Relaxed structures from a DFT study of F on O's site in amorphous InGaZnO4

They can include metastable forms and reference structures, such as a clean host or a free molecule. Learned potentials proposed many of the starting structures, and made any amorphous part.

A periodic cell (FGa24In24O95Zn24, charge +1), relaxed in r2SCAN:
168
Lattice="12.9591 0 0 0 12.9591 0 0 0 12.9591" pbc="T T T"
O 7.554 0.434 0.146
O 10.412 0.614 0.243
Zn 1.164 10.152 0.177
O 3.323 5.792 0.281
In 5.36 6.193 0.378
In 10.248 2.65 0.584
Zn 11.28 9.791 0.55
Zn 8.768 8.286 0.798
In 12.007 6.9 0.96
O 0.464 0.921 1.097
O 2.752 9.669 1.139
Zn 11.847 12.719 1.093
O 7.654 6.786 1.196
O 9.634 4.507 1.262
O 12.647 10.963 1.314
O 6.608 2.559 1.513
O 3.431 12.86 1.524
In 2.49 4.359 1.57
O 10.475 8.325 1.57
In 4.342 10.988 1.563
O 6.107 9.606 1.698
O 8.919 11.45 1.724
Ga 7.104 0.841 1.884
O 3.965 2.948 2.008
Zn 1.585 12.539 2.042
O 0.802 7.005 2.228
O 5.552 5.377 2.259
O 0.619 3.947 2.431
Ga 7.316 10.867 2.361
O 6.124 12.337 2.492
Ga 3.522 1.337 2.621
O 10.939 2.481 2.612
Ga 5.598 3.59 2.642
In 2.256 8.366 2.643
O 11.463 5.993 2.955
Ga 7.663 6.32 2.993
O 4.137 7.706 3.044
O 8.476 1.013 3.103
In 12.884 2.012 3.066
Zn 9.856 12.576 3.174
O 11.736 12.605 3.155
In 10.174 4.305 3.311
Ga 0.351 5.566 3.279
Ga 12.543 10.923 3.265
O 1.409 11.152 3.34
O 1.903 1.209 3.461
O 2.835 5.23 3.537
Zn 10.624 7.838 3.637
O 8.136 4.645 3.657
Ga 4.553 6.032 3.83
O 4.187 10.66 3.765
In 5.516 8.996 3.924
F 4.897 1.304 3.965
O 11.815 9.429 4.002
O 7.33 10.105 4.002
O 6.318 6.938 4.136
O 8.781 7.392 4.126
O 5.367 4.024 4.458
Zn 5.125 12.212 4.477
O 1.913 8.835 4.668
Ga 2.436 10.781 4.907
In 8.082 1.07 5.078
O 0.518 5.469 5.095
O 0.014 1.75 5.156
O 9.459 12.081 5.153
Zn 7.172 4.479 5.291
O 3.118 12.598 5.348
Ga 1.792 1.144 5.42
O 10.854 4.039 5.368
Zn 8.534 10.444 5.375
In 2.41 4.743 5.598
O 11.293 7.214 5.601
Ga 7.469 7.613 5.584
O 4.035 6.243 5.725
O 6.601 12.666 5.655
O 2.808 2.695 5.824
In 12.884 8.924 5.779
Ga 11.833 5.468 5.943
O 0.653 10.932 5.92
O 5.964 8.707 6.044
In 4.892 2.638 6.072
O 7.069 2.648 6.052
Zn 11.489 2.318 6.224
In 3.03 8.058 6.355
O 8.69 8.876 6.491
O 9.585 1.479 6.557
O 7.114 5.99 6.578
O 3.393 10.145 6.55
Ga 9.944 12.588 6.879
Ga 10.274 7.962 6.953
O 1.424 0.371 7.237
O 1.143 7.932 7.178
O 11.381 9.388 7.274
Ga 0.162 11.905 7.343
Ga 5.355 6.033 7.378
In 3.374 12.136 7.431
O 4.717 1.037 7.473
Ga 6.3 12.842 7.458
O 4.832 4.216 7.566
O 11.569 12.828 7.607
Zn 8.129 2.409 7.72
O 2.078 5.09 7.697
O 12.169 5.475 7.734
O 4.293 7.47 8.014
In 5.36 9.432 7.982
O 8.764 11.713 7.986
O 12.454 2.473 8.135
O 5.32 11.479 8.082
O 9.644 6.828 8.214
Zn 8.596 9.8 8.36
Zn 8.102 5.696 8.465
O 7.147 0.969 8.644
Zn 1.379 1.741 8.626
Ga 3.337 4.242 8.698
In 0.825 6.555 8.653
O 8.382 3.839 8.882
Ga 12.179 4.088 8.896
Zn 11.883 9.551 9.136
O 0.099 11.089 9.059
O 6.264 6.103 9.152
O 7.052 9.091 9.184
Zn 11.627 1.008 9.261
O 2.951 2.559 9.3
O 2.715 12.325 9.384
In 4.852 1.56 9.575
Zn 8.534 12.95 9.596
O 9.868 1.414 9.81
O 12.293 7.714 9.818
O 9.946 9.302 9.841
O 4.134 9.476 9.793
O 10.814 4.403 10.12
Ga 9.394 3.157 10.246
O 0.457 4.678 10.166
O 3.878 5.205 10.216
In 10.326 7.052 10.194
In 4.021 7.449 10.153
Ga 1.106 12.053 10.249
O 0.355 0.834 10.416
Zn 5.926 4.671 10.411
O 1.986 7.083 10.422
Zn 7.043 7.627 10.409
O 5.93 2.806 10.744
O 8.47 6.418 10.812
In 3.845 11.211 10.835
O 5.004 12.936 10.798
O 8.2 11.817 11.142
Ga 9.056 10.143 11.201
Zn 0.486 7.679 11.438
Ga 12.038 4.82 11.638
In 2.195 5.129 11.553
O 1.826 11.261 11.715
O 5.454 7.624 11.774
Zn 6.383 12.421 11.919
O 8.788 3.215 11.979
O 10.775 6.195 12.207
O 7.978 9.057 12.216
In 0.664 1.955 12.252
O 11.918 3.122 12.345
O 6.558 4.857 12.325
O 10.296 10.9 12.338
Zn 6.793 2.838 12.469
O 0.371 5.869 12.531
O 5.145 10.944 12.522
O 2.097 3.33 12.618
In 8.626 5.381 12.647
Zn 6.068 9.266 12.663
O 12.8 8.694 12.85
Ga 9.125 12.305 12.926

A periodic cell (FGa24In24O95Zn24, charge +1), relaxed in HSE06:
168
Lattice="12.9591 0 0 0 12.9591 0 0 0 12.9591" pbc="T T T"
O 7.53 0.433 0.153
Zn 1.173 10.145 0.174
O 10.392 0.617 0.27
O 3.331 5.774 0.262
In 5.36 6.167 0.355
Zn 11.304 9.799 0.539
In 10.266 2.65 0.576
Zn 8.779 8.277 0.796
In 12.026 6.912 0.947
O 0.455 0.935 1.107
Zn 11.838 12.732 1.123
O 7.676 6.773 1.2
O 2.736 9.671 1.176
O 9.626 4.483 1.255
O 12.665 10.97 1.315
O 6.598 2.562 1.521
O 3.415 12.848 1.527
In 2.504 4.365 1.56
O 10.496 8.323 1.551
In 4.324 10.983 1.567
O 6.077 9.621 1.704
O 8.88 11.455 1.729
Ga 7.102 0.849 1.892
O 3.958 2.946 1.984
Zn 1.572 12.55 2.067
O 5.533 5.383 2.244
O 0.808 7.015 2.229
O 0.645 3.963 2.419
Ga 7.28 10.878 2.365
O 6.109 12.353 2.494
Ga 3.522 1.338 2.6
O 10.975 2.503 2.595
Ga 5.578 3.598 2.629
In 2.256 8.364 2.667
O 11.473 5.988 2.931
Ga 7.684 6.343 2.998
O 8.46 1.014 3.126
In 12.911 2.051 3.064
O 4.127 7.721 3.083
Zn 9.82 12.548 3.193
O 11.697 12.566 3.156
In 10.19 4.304 3.295
Ga 0.356 5.572 3.267
Ga 12.536 10.912 3.262
O 1.388 11.175 3.375
O 1.914 1.227 3.456
O 2.852 5.224 3.532
Zn 10.638 7.833 3.63
O 8.178 4.687 3.67
Ga 4.557 6.042 3.827
O 4.18 10.664 3.77
F 4.875 1.308 3.949
In 5.505 9.006 3.94
O 11.831 9.419 4.015
O 7.302 10.119 4.004
O 6.322 6.943 4.126
O 8.775 7.438 4.118
O 5.374 4.019 4.447
Zn 5.115 12.222 4.471
O 1.909 8.838 4.676
Ga 2.428 10.779 4.917
In 8.066 1.065 5.09
O 0.031 1.75 5.139
O 0.529 5.454 5.077
O 9.433 12.06 5.167
O 10.88 4.033 5.346
Zn 7.174 4.475 5.271
Ga 1.806 1.154 5.416
Zn 8.528 10.411 5.369
O 3.11 12.599 5.362
In 2.42 4.754 5.589
O 11.293 7.194 5.601
Ga 7.466 7.615 5.579
O 4.029 6.256 5.725
O 6.576 12.697 5.664
O 2.822 2.71 5.815
In 12.888 8.929 5.793
Ga 11.851 5.457 5.933
O 5.971 8.71 6.046
O 0.665 10.917 5.96
In 4.895 2.656 6.085
O 7.062 2.65 6.052
Zn 11.499 2.307 6.212
In 3.03 8.062 6.361
O 9.577 1.465 6.54
O 8.699 8.855 6.499
O 3.388 10.137 6.549
O 7.113 5.993 6.565
Ga 9.943 12.581 6.875
Ga 10.28 7.936 6.953
O 1.429 0.38 7.239
O 1.148 7.916 7.167
O 11.386 9.355 7.28
Ga 5.364 6.041 7.379
Ga 0.165 11.922 7.35
In 3.365 12.125 7.428
O 4.707 1.061 7.497
Ga 6.265 12.865 7.461
O 4.826 4.233 7.56
O 11.576 12.853 7.572
Zn 8.128 2.394 7.719
O 2.079 5.096 7.686
O 12.18 5.466 7.724
O 4.308 7.475 8.016
In 5.37 9.432 7.985
O 5.307 11.474 8.042
O 8.824 11.687 8.012
O 12.457 2.48 8.143
O 9.649 6.828 8.236
Zn 8.116 5.674 8.435
Zn 8.61 9.779 8.37
O 7.168 0.945 8.63
Zn 1.376 1.747 8.629
In 0.822 6.554 8.643
Ga 3.334 4.255 8.689
O 8.411 3.826 8.873
Ga 12.183 4.095 8.897
O 6.29 6.085 9.143
Zn 11.873 9.555 9.138
O 0.065 11.119 9.07
O 7.049 9.084 9.179
Zn 11.634 1.005 9.252
O 2.948 2.576 9.298
O 2.705 12.3 9.372
In 4.812 1.56 9.6
Zn 8.551 12.932 9.592
O 9.881 1.405 9.819
O 12.285 7.707 9.809
O 4.148 9.476 9.794
O 9.943 9.3 9.875
O 10.828 4.385 10.124
In 4.007 7.459 10.149
Ga 9.409 3.146 10.244
O 0.459 4.691 10.162
O 3.873 5.216 10.207
In 10.323 7.065 10.209
Ga 1.104 12.053 10.251
O 0.367 0.835 10.436
Zn 5.917 4.663 10.408
O 1.987 7.08 10.403
Zn 7.037 7.609 10.397
O 5.909 2.796 10.743
In 3.835 11.202 10.83
O 4.997 12.916 10.777
O 8.485 6.45 10.861
Ga 9.051 10.15 11.225
O 8.199 11.82 11.157
Zn 0.474 7.658 11.421
In 2.195 5.127 11.544
Ga 12.046 4.82 11.636
O 1.831 11.241 11.697
O 5.439 7.613 11.772
Zn 6.369 12.405 11.919
O 8.797 3.213 11.971
O 10.797 6.191 12.204
O 7.97 9.083 12.243
In 0.664 1.959 12.266
O 11.929 3.125 12.347
O 6.568 4.852 12.317
O 10.284 10.909 12.36
Zn 6.804 2.831 12.462
O 0.382 5.869 12.525
O 5.118 10.937 12.522
O 2.088 3.335 12.606
In 8.631 5.369 12.652
Zn 6.056 9.262 12.667
O 12.811 8.692 12.833
Ga 9.109 12.312 12.94

A periodic cell (FGa24In24O95Zn24, charge -1), relaxed in r2SCAN:
168
Lattice="12.9591 0 0 0 12.9591 0 0 0 12.9591" pbc="T T T"
Ga 9.163 12.27 0.031
O 7.587 0.37 0.204
Zn 1.167 10.226 0.216
O 10.453 0.586 0.277
Ga 4.141 1.636 0.387
O 3.293 5.637 0.351
In 5.317 6.114 0.42
In 10.232 2.625 0.607
Zn 11.289 9.767 0.589
Zn 8.75 8.253 0.786
In 12.014 6.886 0.967
O 3.461 12.932 1.048
O 0.492 0.963 1.136
O 2.781 9.653 1.093
O 7.633 6.754 1.202
Zn 11.932 12.74 1.154
O 9.668 4.52 1.254
O 12.631 10.942 1.313
In 4.309 11.067 1.492
O 6.684 2.581 1.594
O 10.452 8.296 1.564
In 2.499 4.168 1.687
O 6.072 9.618 1.675
O 8.93 11.382 1.761
Ga 7.107 0.84 1.929
O 3.974 2.748 1.949
O 0.798 7.023 2.244
Zn 1.99 0.034 2.252
O 5.537 5.281 2.286
O 0.554 3.975 2.406
Ga 7.298 10.849 2.371
O 6.104 12.327 2.497
O 10.909 2.502 2.644
In 2.268 8.369 2.599
Ga 5.5 3.459 2.711
O 11.467 6.019 2.972
Ga 7.666 6.308 3.006
O 4.127 7.652 3.014
O 8.487 0.928 3.145
In 12.841 2.015 3.139
Ga 12.674 10.991 3.246
O 11.741 12.61 3.193
In 10.18 4.338 3.323
Ga 0.36 5.579 3.285
O 1.524 11.332 3.268
Zn 9.861 12.469 3.254
O 1.828 1.397 3.546
O 2.828 5.169 3.571
Zn 10.632 7.895 3.625
O 8.149 4.651 3.683
O 4.193 10.707 3.705
Ga 4.563 5.986 3.834
In 5.471 9.007 3.861
O 11.93 9.442 3.919
O 7.34 10.001 3.971
O 6.314 6.961 4.118
O 8.8 7.378 4.13
F 5.51 1.412 4.244
Zn 5.053 12.386 4.393
O 5.329 4.076 4.499
O 1.94 8.891 4.614
Ga 2.478 10.845 4.836
In 7.988 1.069 5.089
O 0.51 5.49 5.11
O 9.422 12.056 5.181
O 12.907 1.848 5.262
Zn 7.172 4.491 5.305
O 3.196 12.661 5.317
Ga 1.774 1.227 5.387
O 10.799 4.116 5.411
Ga 7.465 7.682 5.545
In 2.399 4.748 5.631
O 11.29 7.264 5.604
Zn 8.072 10.704 5.552
O 4.019 6.272 5.718
In 12.893 8.96 5.743
O 6.708 12.417 5.714
O 0.632 10.982 5.83
O 2.793 2.724 5.974
Ga 11.823 5.517 5.965
O 5.928 8.752 6.026
In 4.894 2.623 6.051
O 7.088 2.682 6.104
Zn 11.39 2.365 6.242
In 3.041 8.107 6.314
O 8.632 8.956 6.485
O 3.354 10.191 6.512
O 9.56 1.475 6.564
O 7.1 6.041 6.564
Ga 10.227 8.046 6.909
Ga 9.939 12.583 6.866
O 1.15 7.947 7.138
O 1.435 0.364 7.196
O 11.389 9.422 7.257
Ga 0.155 11.917 7.29
O 4.78 1.004 7.446
Ga 5.339 6.05 7.35
In 3.391 12.161 7.395
Ga 6.338 12.775 7.496
O 4.838 4.235 7.564
O 11.552 12.802 7.635
O 2.088 5.112 7.732
Zn 8.141 2.414 7.75
O 12.194 5.49 7.76
O 4.268 7.473 8.005
In 5.372 9.4 8.012
O 8.75 11.704 7.988
O 5.308 11.441 8.107
O 12.455 2.475 8.169
O 9.64 6.882 8.19
Zn 8.095 5.735 8.428
Zn 8.604 9.789 8.381
O 7.179 0.947 8.637
Zn 1.38 1.751 8.57
Ga 3.352 4.231 8.701
In 0.85 6.593 8.651
O 8.423 3.883 8.865
Ga 12.206 4.095 8.919
O 0.146 11.056 8.988
O 6.253 6.143 9.148
Zn 11.896 9.544 9.118
O 7.062 9.081 9.217
Zn 11.624 1.006 9.267
O 2.96 2.539 9.278
O 2.741 12.343 9.364
In 4.864 1.549 9.553
Zn 8.552 12.95 9.619
O 9.867 1.438 9.81
O 12.316 7.715 9.827
O 4.143 9.431 9.807
O 9.961 9.296 9.851
O 10.823 4.423 10.126
O 0.481 4.617 10.215
O 3.881 5.162 10.248
In 10.34 7.027 10.18
In 4.03 7.401 10.162
Ga 1.123 12.027 10.2
Ga 9.382 3.179 10.262
O 0.339 0.786 10.405
Zn 5.961 4.682 10.375
O 1.996 7.037 10.442
Zn 7.057 7.626 10.463
O 6.03 2.814 10.608
O 5.088 12.88 10.706
O 8.478 6.388 10.817
In 3.863 11.197 10.807
O 8.224 11.81 11.148
Ga 9.05 10.128 11.21
Zn 0.519 7.66 11.467
In 2.205 5.028 11.608
O 1.825 11.164 11.629
Ga 12.037 4.803 11.658
O 5.431 7.564 11.817
Zn 6.408 12.431 11.934
O 8.765 3.197 11.992
O 10.796 6.2 12.2
O 7.959 9.011 12.189
In 0.626 1.888 12.259
O 6.523 4.818 12.317
O 11.909 3.1 12.351
O 10.286 10.853 12.364
Zn 6.609 2.789 12.477
O 5.178 10.923 12.47
O 2.241 3.105 12.619
O 0.394 5.813 12.557
In 8.595 5.333 12.654
Zn 6.037 9.225 12.675
O 12.824 8.673 12.871

A periodic cell (FGa24In24O95Zn24, charge -1), relaxed in HSE06:
168
Lattice="12.9591 0 0 0 12.9591 0 0 0 12.9591" pbc="T T T"
Ga 9.156 12.276 0.05
O 7.581 0.365 0.226
Zn 1.175 10.218 0.209
O 10.444 0.59 0.298
O 3.296 5.642 0.331
In 5.312 6.088 0.397
Ga 4.269 1.543 0.469
In 10.247 2.627 0.587
Zn 11.305 9.777 0.579
Zn 8.764 8.226 0.77
In 12.029 6.905 0.952
O 0.496 0.972 1.129
O 2.766 9.642 1.124
O 3.483 12.896 1.116
O 9.656 4.497 1.238
O 7.648 6.734 1.198
Zn 11.934 12.755 1.178
O 12.643 10.948 1.31
O 10.469 8.294 1.546
In 4.301 11.03 1.504
O 6.684 2.583 1.644
In 2.518 4.166 1.652
O 6.057 9.636 1.682
O 8.91 11.389 1.776
O 3.97 2.747 1.945
Ga 7.13 0.85 1.952
O 0.799 7.036 2.24
Zn 1.974 0.024 2.268
O 5.512 5.291 2.273
O 0.59 3.982 2.392
Ga 7.279 10.862 2.384
O 6.117 12.347 2.523
O 10.952 2.526 2.615
In 2.267 8.364 2.625
Ga 5.481 3.474 2.715
O 11.478 6.008 2.941
Ga 7.68 6.328 3.006
In 12.87 2.053 3.139
O 4.119 7.675 3.059
O 8.498 0.936 3.178
Ga 12.669 10.98 3.239
O 11.727 12.583 3.195
In 10.191 4.336 3.296
Ga 0.371 5.579 3.261
O 1.51 11.329 3.294
Zn 9.849 12.449 3.276
O 1.823 1.393 3.553
O 2.841 5.166 3.555
Zn 10.643 7.892 3.616
O 8.183 4.686 3.687
O 4.191 10.704 3.713
Ga 4.561 5.997 3.83
In 5.467 9.016 3.887
O 11.939 9.438 3.933
O 7.321 10.009 3.978
O 6.318 6.966 4.108
O 8.796 7.411 4.118
F 5.449 1.418 4.277
Zn 5.045 12.391 4.39
O 5.333 4.086 4.499
O 1.93 8.887 4.627
Ga 2.469 10.837 4.849
In 7.993 1.057 5.111
O 0.52 5.479 5.082
O 9.423 12.039 5.202
O 12.916 1.859 5.253
Zn 7.175 4.485 5.284
O 3.185 12.65 5.334
Ga 1.78 1.234 5.389
O 10.817 4.114 5.378
Ga 7.469 7.683 5.538
In 2.407 4.755 5.612
O 11.288 7.25 5.599
Zn 8.08 10.686 5.556
O 4.008 6.285 5.717
O 6.711 12.433 5.725
In 12.891 8.966 5.755
Ga 11.839 5.508 5.94
O 0.64 10.968 5.87
O 2.802 2.738 5.959
O 5.943 8.752 6.032
In 4.895 2.635 6.06
O 7.086 2.677 6.093
Zn 11.39 2.363 6.225
In 3.029 8.105 6.326
O 7.101 6.041 6.55
O 8.643 8.935 6.491
O 3.345 10.177 6.513
O 9.563 1.462 6.556
Ga 10.235 8.02 6.91
Ga 9.946 12.575 6.877
O 1.144 7.934 7.134
O 1.438 0.371 7.2
Ga 5.346 6.057 7.346
O 11.392 9.393 7.264
Ga 0.162 11.927 7.306
In 3.384 12.146 7.392
O 4.769 1.018 7.464
Ga 6.307 12.791 7.494
O 4.83 4.25 7.554
O 11.563 12.816 7.624
Zn 8.132 2.402 7.747
O 2.087 5.121 7.712
O 12.195 5.481 7.734
O 4.283 7.479 8.005
In 5.384 9.396 8.014
O 8.805 11.677 8.014
O 5.296 11.429 8.059
O 12.454 2.487 8.184
O 9.64 6.887 8.213
Zn 8.105 5.715 8.402
Zn 8.619 9.766 8.39
O 7.204 0.92 8.615
Zn 1.371 1.768 8.559
In 0.838 6.584 8.64
Ga 3.345 4.247 8.687
O 8.45 3.871 8.85
Ga 12.194 4.109 8.914
O 0.127 11.078 9.01
O 6.274 6.129 9.134
Zn 11.887 9.547 9.122
O 7.061 9.075 9.214
Zn 11.634 1.006 9.271
O 2.953 2.556 9.264
O 2.738 12.323 9.354
In 4.816 1.54 9.569
Zn 8.564 12.933 9.617
O 9.876 1.429 9.82
O 12.298 7.706 9.812
O 4.159 9.432 9.806
O 9.956 9.294 9.884
O 10.823 4.416 10.125
O 0.468 4.665 10.192
O 3.866 5.184 10.23
In 10.325 7.042 10.199
In 4.016 7.414 10.155
Ga 1.127 12.035 10.21
Ga 9.392 3.169 10.256
O 0.35 0.788 10.433
Zn 5.939 4.676 10.363
O 1.991 7.056 10.417
Zn 7.048 7.609 10.453
O 6.005 2.808 10.568
O 5.099 12.85 10.662
In 3.863 11.188 10.8
O 8.482 6.402 10.86
Ga 9.038 10.139 11.23
O 8.217 11.815 11.164
Zn 0.492 7.653 11.441
Ga 12.036 4.817 11.648
In 2.192 5.061 11.593
O 1.843 11.165 11.625
O 5.417 7.555 11.814
Zn 6.391 12.434 11.944
O 8.769 3.192 11.978
O 10.809 6.209 12.193
O 7.953 9.023 12.206
In 0.623 1.911 12.27
O 11.909 3.113 12.336
O 6.51 4.793 12.31
O 10.268 10.861 12.383
Zn 6.563 2.762 12.46
O 0.39 5.836 12.54
O 5.155 10.919 12.471
O 2.17 3.184 12.587
In 8.576 5.301 12.653
Zn 6.034 9.226 12.675
O 12.828 8.682 12.851
